Relaxed crystal structures

La3In5O12 (Ia-3d), relaxed in r2SCAN+rVV10:
{"group": "Ia-3d", "cell": {"a": 13.324}, "sites": [["La", "24c", 0.125, 0, 0.25], ["In", "16a", 0, 0, 0], ["In", "24d", 0.375, 0, 0.25], ["O", "96h", 0.0243, 0.0593, 0.6502]]}

In3GaO6 (R-3), relaxed in r2SCAN+rVV10:
{"group": "R-3", "cell": {"a": 8.918, "c": 10.541}, "sites": [["In", "18f", 0.0426, 0.2668, 0.2065], ["Ga", "3a", 0, 0, 0], ["Ga", "3b", 0, 0, 0.5], ["O", "18f", 0.0235, 0.2032, 0.4025], ["O", "18f", 0.0267, 0.1852, 0.8832]]}

YInO3 (P63cm), relaxed in r2SCAN+rVV10:
{"group": "P6_3cm", "cell": {"a": 6.27, "c": 12.246}, "sites": [["Y", "2a", 0, 0, 0], ["Y", "4b", "1/3", "2/3", 0.036], ["In", "6c", 0.3334, 0, 0.2705], ["O", "2a", 0, 0, 0.3026], ["O", "4b", "1/3", "2/3", 0.2421], ["O", "6c", 0.3054, 0, 0.0993], ["O", "6c", 0.3628, 0, 0.4399]]}

InAlTe3 (Cc), relaxed in r2SCAN+rVV10:
{"group": "Cc", "cell": {"a": 7.405, "b": 13.027, "c": 7.349, "beta": 106.73}, "sites": [["In", "4a", 0, 0.2481, 0], ["Al", "4a", 0.0296, 0.4167, 0.5079], ["Te", "4a", 0.3629, 0.0712, 0.6335], ["Te", "4a", 0.3873, 0.4259, 0.6466], ["Te", "4a", 0.4001, 0.2603, 0.0996]]}

NaInGe2O6 (C2/c), relaxed in r2SCAN+rVV10:
{"group": "C2/c", "cell": {"a": 10.212, "b": 9.083, "c": 5.567, "beta": 106.68}, "sites": [["Na", "4e", 0, 0.1933, 0.25], ["In", "4e", 0, 0.6007, 0.25], ["Ge", "8f", 0.2092, 0.0916, 0.7539], ["O", "8f", 0.1122, 0.4156, 0.1438], ["O", "8f", 0.1398, 0.0251, 0.9909], ["O", "8f", 0.1432, 0.2626, 0.659]]}

NaInSi2O6 (C2/c), relaxed in r2SCAN+rVV10:
{"group": "C2/c", "cell": {"a": 9.892, "b": 9.089, "c": 5.361, "beta": 107.2}, "sites": [["Na", "4e", 0, 0.3035, 0.25], ["In", "4e", 0, 0.8954, 0.25], ["Si", "8f", 0.2922, 0.0869, 0.2501], ["O", "8f", 0.1197, 0.0811, 0.1543], ["O", "8f", 0.3568, 0.2468, 0.3236], ["O", "8f", 0.3501, 0.0133, 0.0191]]}

In3GaO6 (Ia-3), relaxed in r2SCAN+rVV10:
{"group": "Ia-3", "cell": {"a": 9.908}, "sites": [["Ga", "8b", 0.25, 0.25, 0.25], ["In", "24d", 0.4636, 0, 0.25], ["O", "48e", 0.3833, 0.1633, 0.3789]]}
